Relaxed point defects in Cu3AsS4 (Pmn21)

Each is one defect in a periodic cell, named by the atoms that it adds and removes. Nearby atoms may have rearranged, and its site needn't be the most stable one. Unless it was free, the lattice is the bulk crystal's, which may come from another functional.

P in place of one S atom (As8Cu24PS31, charge -1), loosely relaxed in r2SCAN:
64
Lattice="7.373 6.4068 -6.1271 7.373 -6.4068 -6.1271 -7.373 6.4068 -6.1271" pbc="T T T"
S 5.495 4.235 -16.102
S 9.176 4.241 -16.077
As 7.342 5.303 -15.332
S 7.379 5.298 -13.084
S 3.7 5.417 -13.053
S 1.868 2.154 -13.037
S 5.509 2.16 -13.016
S 9.249 2.155 -13.023
S 1.864 8.556 -13.015
Cu 7.373 1.014 -12.258
Cu 0.008 1.013 -12.232
As 3.682 1.096 -12.249
As 11.073 1.087 -12.25
Cu 1.847 4.29 -12.197
Cu 5.539 4.305 -12.217
Cu 9.222 4.289 -12.223
Cu -0.012 7.404 -12.217
As 3.687 7.485 -12.247
Cu 1.832 10.696 -12.22
S 5.528 -2.157 -9.976
S 9.169 -2.135 -9.951
S 0.029 0.987 -9.95
S 7.366 1.004 -9.976
S 3.69 1.087 -10.002
S 11.068 1.13 -10.006
P 1.911 4.189 -9.981
S 9.205 4.249 -9.955
S 3.691 7.524 -10.009
S -1.844 4.273 -9.933
S 5.537 4.276 -9.943
S -0.032 7.385 -9.94
As 7.341 -1.074 -9.176
Cu 3.675 -1.03 -9.174
Cu 11.055 -0.993 -9.19
Cu -1.82 2.113 -9.172
Cu 1.842 2.13 -9.158
Cu 5.517 2.124 -9.176
Cu 9.211 2.113 -9.154
As 0.097 5.247 -9.237
As 7.377 5.312 -9.198
Cu -3.677 5.408 -9.162
Cu 3.64 5.384 -9.191
Cu -1.86 8.516 -9.157
Cu 1.831 8.501 -9.17
S -0.016 5.309 -6.972
S 7.365 5.301 -6.951
S 5.521 -4.248 -6.894
S 7.406 -1.122 -6.92
S 3.702 -0.999 -6.902
S -1.86 2.149 -6.896
S 5.517 2.141 -6.898
S 1.875 2.164 -6.891
S -3.694 5.419 -6.89
S 3.676 5.422 -6.91
Cu 5.554 -2.105 -6.079
Cu 0.001 1.016 -6.122
As 3.685 1.083 -6.117
Cu -1.847 4.292 -6.122
Cu 1.816 4.31 -6.095
Cu 5.516 4.286 -6.114
S 3.669 1.107 -3.873
S -0.007 0.991 -3.845
Cu 1.824 2.125 -3.053
Cu -1.844 2.124 -3.036

P in place of one S atom (As8Cu24PS31, charge +1), relaxed in r2SCAN:
64
Lattice="7.373 6.4068 -6.1271 7.373 -6.4068 -6.1271 -7.373 6.4068 -6.1271" pbc="T T T"
S 5.552 4.232 -16.059
S 9.191 4.234 -16.057
Cu 3.682 5.354 -15.312
As 7.37 5.383 -15.343
S 7.377 5.268 -13.083
S 5.498 2.143 -13.003
S 9.246 2.145 -13.004
S 1.864 2.164 -13.034
S 3.687 5.401 -13.029
S 1.855 8.567 -13.015
As 3.67 1.071 -12.261
As 11.074 1.072 -12.263
As 3.676 7.488 -12.257
Cu -0.002 1.048 -12.21
Cu 7.372 1.03 -12.243
Cu 1.851 4.298 -12.224
Cu 5.533 4.288 -12.237
Cu 9.219 4.286 -12.233
Cu 0 7.408 -12.243
Cu 1.808 10.697 -12.204
S 5.547 -2.171 -9.957
S 9.195 -2.17 -9.956
S 7.373 0.994 -9.97
P -0.001 1.099 -10.007
S 3.658 1.073 -9.985
S 11.087 1.073 -9.986
S 5.536 4.227 -9.961
S 9.208 4.228 -9.958
S -1.846 4.26 -9.956
S 1.845 4.261 -9.952
S -0.001 7.385 -9.957
S 3.68 7.522 -10.006
Cu 3.69 -1.053 -9.185
As 7.372 -1.11 -9.188
Cu -1.826 2.111 -9.177
Cu 1.824 2.109 -9.179
Cu 5.519 2.078 -9.179
Cu 9.228 2.079 -9.18
As 0.001 5.313 -9.185
As 7.372 5.29 -9.18
Cu -3.702 5.405 -9.17
Cu 3.706 5.406 -9.166
Cu -1.833 8.506 -9.158
Cu 1.832 8.508 -9.158
S 5.509 -4.244 -6.906
S 7.374 -1.117 -6.942
S 3.683 -1.006 -6.902
S -1.866 2.144 -6.881
S 1.868 2.146 -6.884
S 5.518 2.16 -6.887
S -0.001 5.301 -6.941
S 7.375 5.339 -6.931
S -3.705 5.395 -6.898
S 3.705 5.394 -6.896
Cu 5.522 -2.107 -6.1
Cu 0.002 0.973 -6.117
As 3.696 1.081 -6.13
Cu -1.839 4.286 -6.109
Cu 1.838 4.287 -6.108
Cu 5.569 4.289 -6.078
S 3.692 1.114 -3.879
S 0 0.964 -3.833
Cu -1.842 2.098 -3.053
Cu 1.841 2.098 -3.053

P in place of one S atom (As8Cu24PS31, atomic moments summing to 0.8 μB), relaxed in r2SCAN:
64
Lattice="7.373 6.4068 -6.1271 7.373 -6.4068 -6.1271 -7.373 6.4068 -6.1271" pbc="T T T"
S 5.547 4.23 -16.062
S 9.182 4.232 -16.06
Cu 3.682 5.359 -15.308
As 7.364 5.38 -15.34
S 7.365 5.268 -13.086
S 5.497 2.139 -13.007
S 9.229 2.14 -13.004
S 1.858 2.159 -13.036
S 3.681 5.408 -13.03
S 1.845 8.567 -13.019
As 3.667 1.076 -12.255
As 11.06 1.077 -12.254
Cu -0.01 1.039 -12.206
Cu 7.365 1.007 -12.234
Cu 1.841 4.291 -12.229
Cu 5.521 4.281 -12.236
Cu 9.212 4.283 -12.236
Cu -0.005 7.408 -12.238
As 3.665 7.49 -12.25
Cu 1.795 10.696 -12.204
S 5.539 -2.172 -9.96
S 9.189 -2.17 -9.958
S 7.37 0.988 -9.959
P -0.006 1.086 -9.998
S 3.664 1.078 -9.994
S 11.072 1.077 -9.994
S 5.534 4.235 -9.962
S 9.191 4.235 -9.963
S -1.862 4.262 -9.954
S 1.839 4.262 -9.958
S -0.008 7.378 -9.957
S 3.669 7.517 -10.004
As 7.364 -1.112 -9.189
Cu 3.676 -1.046 -9.18
Cu -1.829 2.105 -9.174
Cu 1.819 2.104 -9.176
Cu 5.516 2.092 -9.176
Cu 9.224 2.092 -9.175
As -0.01 5.299 -9.19
As 7.362 5.292 -9.174
Cu -3.725 5.398 -9.155
Cu 3.697 5.402 -9.161
Cu -1.839 8.508 -9.155
Cu 1.82 8.509 -9.151
S 5.493 -4.247 -6.907
S 7.365 -1.117 -6.947
S 3.677 -0.999 -6.902
S -1.877 2.14 -6.881
S 1.864 2.144 -6.884
S 5.51 2.156 -6.891
S -0.005 5.291 -6.949
S 7.36 5.341 -6.928
S -3.714 5.4 -6.888
S 3.697 5.404 -6.893
Cu 5.518 -2.115 -6.096
Cu -0.002 0.974 -6.113
As 3.69 1.082 -6.121
Cu -1.846 4.282 -6.106
Cu 1.837 4.285 -6.104
Cu 5.555 4.284 -6.076
S 3.687 1.105 -3.876
S -0.006 0.966 -3.832
Cu -1.851 2.1 -3.049
Cu 1.841 2.101 -3.05

Ge in place of one As atom (As19Cu60GeS80, charge -1), relaxed in r2SCAN:
160
Lattice="-14.746 0 0 -7.373 -6.4068 12.2542 -7.373 12.8136 6.1271" pbc="T T T"
S -11.061 1.111 2.234
S -3.687 1.111 2.233
S -14.749 1.02 2.3
S -7.375 1.014 2.293
S -16.581 4.256 2.318
S -12.907 4.254 2.317
S -9.212 4.258 2.313
S -5.532 4.257 2.313
As -14.743 -1.081 3.052
As -7.37 -1.087 3.055
Cu -11.057 -1.009 3.074
Cu -3.684 -1.009 3.074
Cu -16.588 2.117 3.109
Cu -12.915 2.114 3.109
Cu -9.222 2.117 3.104
Cu -5.531 2.114 3.107
Ge -14.742 5.321 3.052
As -7.371 5.318 3.055
Cu -11.069 5.41 3.083
Cu -3.679 5.408 3.082
S -14.741 -1.11 5.297
S -7.368 -1.113 5.301
S -14.747 5.282 5.29
S -7.372 5.298 5.301
S -11.059 -1.015 5.351
S -3.688 -1.015 5.351
S -16.596 2.162 5.367
S -12.893 2.166 5.367
S -9.226 2.152 5.369
S -5.517 2.157 5.37
S -18.431 5.398 5.356
S -11.062 5.397 5.357
S -20.267 8.569 5.372
S -16.595 8.563 5.37
S -12.897 8.563 5.373
S -9.223 8.566 5.373
Cu -14.741 1.018 6.14
Cu -7.368 1.012 6.143
As -18.423 1.085 6.118
As -11.065 1.085 6.118
Cu -14.748 7.404 6.13
Cu -7.37 7.426 6.144
As -18.428 7.493 6.121
As -11.061 7.493 6.12
Cu -16.585 -2.097 6.172
Cu -12.902 -2.116 6.166
Cu -9.212 -2.1 6.173
Cu -5.528 -2.119 6.167
Cu -16.593 4.291 6.162
Cu -12.903 4.289 6.162
Cu -9.219 4.293 6.163
Cu -5.527 4.292 6.165
Cu -20.276 10.705 6.169
Cu -16.585 10.703 6.17
Cu -12.901 10.7 6.168
Cu -9.211 10.706 6.17
S -20.281 -2.162 8.432
S -16.575 -2.162 8.434
S -12.908 -2.163 8.433
S -9.2 -2.161 8.434
S -14.751 1.009 8.418
S -7.377 1.008 8.418
S -18.432 1.11 8.365
S -11.061 1.11 8.365
S -20.281 4.241 8.433
S -16.578 4.24 8.434
S -12.909 4.24 8.436
S -9.203 4.241 8.43
S -22.121 7.416 8.421
S -14.749 7.413 8.417
S -18.431 7.515 8.368
S -11.059 7.516 8.367
S -16.579 10.649 8.435
S -20.28 10.651 8.436
S -12.909 10.65 8.436
S -9.208 10.651 8.434
Cu -20.282 -4.313 9.228
Cu -16.593 -4.305 9.236
Cu -12.905 -4.313 9.231
Cu -9.219 -4.304 9.234
As -14.741 -1.09 9.185
As -7.367 -1.088 9.198
Cu -18.427 -1.01 9.202
Cu -11.053 -1.01 9.202
Cu -20.278 2.094 9.233
Cu -16.593 2.102 9.238
Cu -12.909 2.094 9.236
Cu -9.224 2.102 9.236
As -22.114 5.315 9.184
As -14.743 5.316 9.184
Cu -18.425 5.384 9.198
Cu -11.055 5.385 9.197
Cu -20.279 8.508 9.234
Cu -16.589 8.511 9.236
Cu -12.91 8.506 9.234
Cu -9.219 8.514 9.235
S -22.117 -1.106 11.442
S -14.745 -1.116 11.43
S -22.116 5.295 11.43
S -14.742 5.295 11.432
S -20.265 -4.239 11.494
S -16.602 -4.242 11.503
S -12.894 -4.244 11.5
S -9.229 -4.238 11.498
S -18.436 -1.005 11.476
S -11.056 -1.006 11.476
S -20.268 2.162 11.496
S -16.601 2.171 11.505
S -12.899 2.161 11.503
S -9.231 2.169 11.5
S -18.435 5.398 11.479
S -11.057 5.398 11.479
S -23.971 8.572 11.5
S -20.27 8.563 11.496
S -16.599 8.571 11.5
S -12.896 8.563 11.496
As -18.436 -5.317 12.25
As -11.058 -5.318 12.249
As -18.432 7.495 12.246
As -11.057 7.495 12.246
Cu -22.121 -5.381 12.276
Cu -14.75 -5.396 12.269
Cu -20.278 -2.103 12.304
Cu -16.595 -2.095 12.303
Cu -12.897 -2.101 12.301
Cu -9.211 -2.096 12.306
Cu -22.125 1.014 12.274
Cu -14.755 1.006 12.264
As -18.434 1.09 12.252
As -11.059 1.09 12.252
Cu -23.959 4.314 12.312
Cu -20.276 4.3 12.304
Cu -16.588 4.32 12.308
Cu -12.9 4.303 12.3
Cu -22.122 7.416 12.268
Cu -14.749 7.416 12.266
S -14.749 1.01 14.543
S -18.431 1.123 14.496
S -11.067 1.122 14.495
S -22.123 7.422 14.545
S -14.751 7.421 14.543
S -25.806 7.526 14.49
S -18.431 7.526 14.49
S -22.12 1.015 14.551
S -23.957 4.25 14.574
S -20.28 4.253 14.568
S -16.583 4.252 14.57
S -12.909 4.255 14.566
As -22.117 5.32 15.31
As -14.746 5.324 15.316
Cu -25.806 5.413 15.341
Cu -18.435 5.413 15.341
Cu -23.965 2.093 15.361
Cu -20.277 2.1 15.366
Cu -16.587 2.109 15.361
Cu -12.914 2.112 15.361
S -22.116 5.296 17.555
S -14.743 5.308 17.562
S -25.804 5.395 17.614
S -18.431 5.395 17.614

Ni in place of one Cu atom (As8Cu23NiS32, charge +1, atomic moments summing to 1.8 μB), loosely relaxed in r2SCAN:
64
Lattice="7.373 6.4068 -6.1271 7.373 -6.4068 -6.1271 -7.373 6.4068 -6.1271" pbc="T T T"
S 5.533 4.24 -16.071
S 9.207 4.242 -16.07
As 7.371 5.263 -15.292
Cu 3.68 5.38 -15.3
S 1.795 2.127 -13.051
S 7.371 5.287 -13.05
S 5.496 2.152 -13.009
S 9.246 2.154 -13.01
S 3.668 5.409 -13.019
S 1.844 8.587 -13.016
Cu 1.834 4.268 -12.251
Cu 7.372 1.012 -12.25
Ni -0.004 1.075 -12.202
As 3.678 1.07 -12.232
As 11.063 1.071 -12.233
Cu 5.509 4.297 -12.23
Cu 9.233 4.298 -12.228
As 3.672 7.508 -12.247
Cu 1.808 10.731 -12.227
S 5.545 -2.157 -9.959
S 9.196 -2.157 -9.957
S -0.001 0.961 -9.962
S 7.372 0.99 -9.968
S 3.688 1.096 -9.993
S 11.055 1.097 -9.993
S -1.831 4.249 -9.964
S 1.826 4.251 -9.963
S -0.001 7.382 -9.964
S 3.677 7.52 -10.003
S 5.547 4.255 -9.949
S 9.195 4.255 -9.947
As 7.371 -1.093 -9.196
Cu 3.689 -1.028 -9.172
Cu -1.84 2.103 -9.163
Cu 1.838 2.104 -9.163
Cu 5.526 2.115 -9.158
Cu 9.218 2.115 -9.157
As -0.003 5.302 -9.19
As 7.371 5.338 -9.212
Cu -3.689 5.392 -9.172
Cu 3.686 5.392 -9.172
Cu -1.832 8.499 -9.152
Cu 1.83 8.5 -9.152
S 7.371 -1.091 -6.953
S 5.571 -4.278 -6.924
S 3.7 -0.997 -6.892
S -1.866 2.145 -6.888
S 1.862 2.148 -6.888
S 5.524 2.18 -6.889
S -0.002 5.292 -6.945
S -3.693 5.408 -6.894
S 3.69 5.409 -6.893
S 7.372 5.412 -6.89
Cu 5.535 -2.136 -6.124
Cu -0.002 1.005 -6.129
Cu 7.37 1.019 -6.124
As 3.695 1.102 -6.119
Cu -1.846 4.29 -6.102
Cu 1.842 4.292 -6.101
Cu 5.563 4.325 -6.1
S -0.002 0.996 -3.856
S 3.692 1.114 -3.875
Cu -1.841 2.102 -3.054
Cu 1.837 2.102 -3.053

Ni in place of one Cu atom (As8Cu23NiS32, charge +3), loosely relaxed in r2SCAN:
64
Lattice="7.373 6.4068 -6.1271 7.373 -6.4068 -6.1271 -7.373 6.4068 -6.1271" pbc="T T T"
S 5.542 4.252 -16.08
S 9.201 4.252 -16.079
As 7.372 5.311 -15.305
Cu 3.688 5.38 -15.311
S 1.759 2.116 -13.041
S 5.51 2.151 -13.024
S 9.235 2.152 -13.025
S 7.372 5.279 -13.04
S 3.663 5.402 -13.021
S 1.837 8.587 -13.03
Cu 7.373 1.005 -12.265
Cu 1.837 4.262 -12.276
Cu 5.5 4.298 -12.258
Cu 9.243 4.298 -12.257
Ni -0.003 1.07 -12.243
As 3.678 1.086 -12.237
As 11.065 1.087 -12.236
As 3.675 7.515 -12.247
Cu 1.814 10.738 -12.248
S 5.536 -2.158 -9.966
S 9.209 -2.159 -9.967
S 0.001 1.005 -10.041
S 7.373 1.004 -9.972
S 3.691 1.098 -9.977
S 11.054 1.098 -9.976
S -1.838 4.252 -9.979
S 1.836 4.253 -9.98
S 5.539 4.267 -9.97
S 9.206 4.267 -9.97
S 0 7.396 -9.971
S 3.689 7.529 -9.983
As 7.373 -1.095 -9.212
Cu 3.682 -1.027 -9.185
Cu -1.825 2.101 -9.199
Cu 1.827 2.104 -9.198
Cu 5.532 2.126 -9.177
Cu 9.214 2.127 -9.177
As -0.001 5.299 -9.203
As 7.372 5.326 -9.199
Cu -3.685 5.399 -9.182
Cu 3.683 5.398 -9.182
Cu -1.831 8.503 -9.171
Cu 1.83 8.503 -9.171
S 5.609 -4.288 -6.914
S 7.371 -1.094 -6.942
S 3.707 -1.005 -6.895
S -1.862 2.142 -6.912
S 1.859 2.144 -6.911
S 5.533 2.18 -6.903
S -0.002 5.284 -6.938
S -3.692 5.406 -6.892
S 3.691 5.406 -6.891
S 7.373 5.43 -6.848
Cu -0.002 1.004 -6.16
Cu 5.533 -2.142 -6.147
Cu 7.371 1.018 -6.145
As 3.695 1.107 -6.121
Cu -1.851 4.286 -6.118
Cu 1.849 4.288 -6.119
Cu 5.559 4.331 -6.121
S -0.001 0.995 -3.87
S 3.683 1.123 -3.856
Cu -1.826 2.101 -3.049
Cu 1.823 2.1 -3.048

Ni in place of one Cu atom (As8Cu23NiS32, charge -1), loosely relaxed in r2SCAN:
64
Lattice="7.373 6.4068 -6.1271 7.373 -6.4068 -6.1271 -7.373 6.4068 -6.1271" pbc="T T T"
S 5.411 4.219 -16.115
S 9.156 4.269 -16.04
As 7.296 5.337 -15.331
S 7.415 5.306 -13.07
S 1.91 2.145 -13.005
S 5.553 2.166 -13.043
S 9.262 2.157 -12.996
S 3.699 5.415 -13.007
S 1.872 8.562 -12.998
Cu 0.033 1.022 -12.191
Cu 7.382 1.02 -12.235
As 3.733 1.09 -12.208
As 11.091 1.094 -12.248
Cu 1.885 4.275 -12.168
Cu 5.564 4.308 -12.229
Cu 9.246 4.298 -12.193
Cu -0.002 7.402 -12.224
As 3.704 7.503 -12.247
Cu 1.823 10.699 -12.182
S 5.473 -2.16 -9.977
S 7.371 0.99 -9.953
S 11.071 1.121 -9.99
S 5.527 4.23 -9.955
S 3.669 7.488 -10.001
S 9.16 -2.148 -9.936
S 0.15 1.068 -9.918
S 3.588 1.125 -9.904
S -1.853 4.248 -9.935
S 1.836 4.196 -9.904
S 9.173 4.243 -9.927
S -0.014 7.426 -9.943
As 7.324 -1.103 -9.172
Cu 3.671 -1.013 -9.153
Cu 11.019 -1.002 -9.162
Cu -1.771 2.053 -9.2
Cu 5.501 2.059 -9.18
As -0.015 5.323 -9.189
As 7.343 5.313 -9.169
Cu -3.702 5.372 -9.172
Cu 3.686 5.37 -9.174
Cu -1.866 8.519 -9.182
Cu 9.212 2.097 -9.138
Ni 1.874 2.183 -9.127
Cu 1.844 8.53 -9.142
S 1.85 2.192 -6.955
S 5.549 -4.25 -6.89
S 7.418 -1.12 -6.908
S 3.715 -0.983 -6.863
S -1.835 2.143 -6.906
S 5.545 2.132 -6.889
S -0.024 5.306 -6.941
S 7.36 5.313 -6.916
S -3.716 5.419 -6.898
S 3.665 5.42 -6.893
Cu 5.564 -2.096 -6.074
Cu 0.01 1.023 -6.116
As 3.68 1.118 -6.111
Cu -1.883 4.292 -6.119
Cu 1.827 4.301 -6.078
Cu 5.509 4.287 -6.114
S 3.666 1.077 -3.855
S -0.009 0.993 -3.829
Cu -1.858 2.109 -3.037
Cu 1.836 2.111 -3.023

Ni in place of one Cu atom (As8Cu23NiS32, atomic moments summing to 1 μB), relaxed in r2SCAN:
64
Lattice="7.373 6.4068 -6.1271 7.373 -6.4068 -6.1271 -7.373 6.4068 -6.1271" pbc="T T T"
S 9.2 4.241 -16.087
S 5.56 4.303 -16.086
As 7.4 5.326 -15.297
S 7.386 5.296 -13.06
S 1.874 2.152 -13.042
S 5.509 2.162 -13.032
S 9.24 2.15 -13.019
S 3.689 5.428 -13.03
S 1.86 8.561 -13.025
Cu 0.031 1.019 -12.218
Cu 7.368 1.023 -12.243
As 3.69 1.1 -12.233
As 11.063 1.09 -12.245
Cu 1.856 4.291 -12.241
Cu 5.534 4.296 -12.222
Cu 9.232 4.293 -12.216
Cu -0.001 7.415 -12.244
As 3.681 7.499 -12.241
Cu 1.841 10.705 -12.225
S 5.552 -2.162 -9.962
S 9.195 -2.152 -9.963
S 7.345 0.984 -9.965
S 3.638 1.087 -9.962
S 11.076 1.127 -10.001
S 1.782 4.196 -9.985
S 5.547 4.238 -9.959
S -0.01 7.402 -9.97
S 3.682 7.49 -9.997
S 0.086 1.046 -9.946
S 9.191 4.247 -9.949
S -1.83 4.261 -9.944
As 7.369 -1.097 -9.177
Cu 3.687 -1.04 -9.169
Cu 11.045 -1.003 -9.18
Cu -1.799 2.097 -9.18
Cu 5.49 2.088 -9.154
Cu 9.2 2.092 -9.17
As -0.012 5.327 -9.172
Cu 3.642 5.346 -9.202
As 7.365 5.308 -9.173
Cu 1.843 8.509 -9.16
Cu -1.842 8.567 -9.18
Ni 1.892 2.135 -9.141
S 5.516 -4.263 -6.885
S 7.371 -1.114 -6.94
S 3.698 -0.986 -6.892
S -1.875 2.147 -6.898
S 5.493 2.145 -6.877
S 1.838 2.173 -6.927
S -0.023 5.301 -6.933
S 7.363 5.303 -6.932
S -3.696 5.435 -6.907
S 3.677 5.423 -6.914
Cu 5.538 -2.118 -6.081
Cu 0 1.021 -6.117
As 3.665 1.092 -6.104
Cu -1.87 4.287 -6.102
Cu 1.835 4.306 -6.1
Cu 5.516 4.291 -6.098
S 3.698 1.119 -3.862
S -0.007 0.975 -3.842
Cu 3.672 -1.016 -3.058
Cu 1.837 2.105 -3.053
Cu -1.849 2.11 -3.03
